Relaxed structures: Zr2Ta3Ir

One point defect at a time was put into Zr2Ta3Ir: Zr vacancy; Ta vacancy; Ta-on-Ir antisite. The perfect cell has 36 atoms. Its lattice was held, and the atoms relaxed.

Zr2Ta3Ir (P63/mmc), relaxed in PBEsol:
{"group": "P6_3/mmc", "cell": {"a": 5.512, "c": 8.62}, "sites": [["Ir", "2a", 0, 0, 0], ["Ta", "6h", 0.1686, 0.3371, 0.75], ["Zr", "4f", "1/3", "2/3", 0.0581]]}

A neutral Zr vacancy in Zr2Ta3Ir (P63/mmc), 36-atom cell, relaxed in r2SCAN:
{"group": "R3", "cell": {"a": 9.641, "c": 25.933}, "sites": [["Ir", "9b", 0.0001, 0.662, 0.6666], ["Ir", "9b", 0.0006, 0.6686, 0.8337], ["Ta", "9b", 0.0001, 0.495, 0.5827], ["Ta", "9b", 0.0001, 0.8351, 0.7484], ["Ta", "9b", 0.0001, 0.5004, 0.2513], ["Ta", "9b", 0.0001, 0.5001, 0.9176], ["Ta", "9b", 0.0004, 0.8351, 0.0837], ["Ta", "9b", 0.1652, 0.1644, 0.4169], ["Zr", "3a", 0, 0, 0.1869], ["Zr", "3a", 0, 0, 0.3136], ["Zr", "3a", 0, 0, 0.5183], ["Zr", "3a", 0, 0, 0.8525], ["Zr", "3a", 0, 0, 0.9804], ["Zr", "9b", 0.0006, 0.3338, 0.3531], ["Zr", "9b", 0.0008, 0.3323, 0.4797]]}

A neutral Zr vacancy in Zr2Ta3Ir (P63/mmc), 36-atom cell, relaxed in PBEsol:
{"group": "R3", "cell": {"a": 9.547, "c": 25.861}, "sites": [["Ir", "9b", 0.0002, 0.6615, 0], ["Ir", "9b", 0.0021, 0.6673, 0.4996], ["Ta", "9b", 0.0012, 0.8358, 0.2496], ["Ta", "9b", 0.1618, 0.3335, 0.4173], ["Ta", "9b", 0.1649, 0.1648, 0.9184], ["Ta", "9b", 0.1651, 0.1645, 0.5829], ["Ta", "9b", 0.1665, 0.3336, 0.0825], ["Ta", "9b", 0.1667, 0.8331, 0.7487], ["Zr", "3a", 0, 0, 0.1484], ["Zr", "3a", 0, 0, 0.3528], ["Zr", "3a", 0, 0, 0.48], ["Zr", "3a", 0, 0, 0.686], ["Zr", "3a", 0, 0, 0.8146], ["Zr", "9b", 0.0003, 0.3321, 0.9806], ["Zr", "9b", 0.0017, 0.3339, 0.8534]]}

A neutral Ta vacancy in Zr2Ta3Ir (P63/mmc), 36-atom cell, relaxed in r2SCAN:
{"group": "C2", "cell": {"a": 16.699, "b": 9.641, "c": 10.282, "beta": 122.78}, "sites": [["Ir", "4c", 0.0825, 0.9145, 0.752], ["Ir", "4c", 0.0837, 0.4169, 0.2504], ["Ir", "4c", 0.248, 0.9152, 0.2489], ["Ta", "2b", 0, 0.7465, 0.5], ["Ta", "4c", 0.0816, 0.8275, 0.0008], ["Ta", "4c", 0.0818, 0.3453, 0.9999], ["Ta", "4c", 0.0828, 0.5008, 0.5001], ["Ta", "4c", 0.0838, 0.0003, 0.5002], ["Ta", "4c", 0.1647, 0.0873, 0.0001], ["Ta", "4c", 0.1657, 0.2488, 0.4974], ["Ta", "4c", 0.2481, 0.0022, 0.5002], ["Ta", "4c", 0.2487, 0.3325, 0.9998], ["Zr", "4c", 0.0621, 0.0806, 0.1863], ["Zr", "4c", 0.0643, 0.2501, 0.6928], ["Zr", "4c", 0.104, 0.7454, 0.3122], ["Zr", "4c", 0.1059, 0.5827, 0.8068], ["Zr", "4c", 0.2307, 0.7507, 0.6919], ["Zr", "4c", 0.2347, 0.5834, 0.1935]]}

A neutral Ta vacancy in Zr2Ta3Ir (P63/mmc), 36-atom cell, relaxed in PBEsol:
{"group": "C2", "cell": {"a": 16.535, "b": 9.547, "c": 10.232, "beta": 122.59}, "sites": [["Ir", "4c", 0.0825, 0.0809, 0.2524], ["Ir", "4c", 0.0836, 0.5849, 0.7499], ["Ir", "4c", 0.2479, 0.0815, 0.7489], ["Ta", "2a", 0, 0.9133, 0], ["Ta", "4c", 0.0814, 0.9916, 0.5007], ["Ta", "4c", 0.082, 0.513, 0.4998], ["Ta", "4c", 0.0829, 0.6677, 0.0001], ["Ta", "4c", 0.0837, 0.167, 0], ["Ta", "4c", 0.1645, 0.2538, 0.5002], ["Ta", "4c", 0.1655, 0.4155, 0.9973], ["Ta", "4c", 0.248, 0.169, 0], ["Ta", "4c", 0.2486, 0.499, 0.4997], ["Zr", "4c", 0.062, 0.2472, 0.6862], ["Zr", "4c", 0.0644, 0.4171, 0.1935], ["Zr", "4c", 0.1038, 0.9121, 0.8112], ["Zr", "4c", 0.1056, 0.7494, 0.3063], ["Zr", "4c", 0.2311, 0.9177, 0.1927], ["Zr", "4c", 0.2348, 0.7499, 0.6942]]}

A neutral Ta-on-Ir antisite in Zr2Ta3Ir (P63/mmc), 36-atom cell, relaxed in r2SCAN (doubtful: the result may have an error that comes from the set-up or the analysis):
{"group": "R-3", "cell": {"a": 9.641, "c": 25.933}, "sites": [["Ir", "3b", 0, 0, 0.5], ["Ir", "6c", 0, 0, 0.1676], ["Ir", "6c", 0, 0, 0.3334], ["Ta", "3a", 0, 0, 0], ["Ta", "18f", 0, 0.1704, 0.085], ["Ta", "18f", 0.0011, 0.1681, 0.4165], ["Ta", "18f", 0.0011, 0.8328, 0.2502], ["Zr", "18f", 0, 0.6662, 0.02], ["Zr", "18f", 0.0005, 0.6678, 0.4801]]}

A neutral Ta-on-Ir antisite in Zr2Ta3Ir (P63/mmc), 36-atom cell, relaxed in PBEsol (doubtful: the result may have an error that comes from the set-up or the analysis):
{"group": "R-3", "cell": {"a": 9.547, "c": 25.861}, "sites": [["Ir", "3b", 0, 0, 0.5], ["Ir", "6c", 0, 0, 0.1675], ["Ir", "6c", 0, 0, 0.3334], ["Ta", "3a", 0, 0, 0], ["Ta", "18f", 0, 0.1705, 0.9152], ["Ta", "18f", 0.0009, 0.8327, 0.4165], ["Ta", "18f", 0.001, 0.1684, 0.2502], ["Zr", "18f", 0, 0.3344, 0.0198], ["Zr", "18f", 0.0004, 0.3343, 0.147]]}
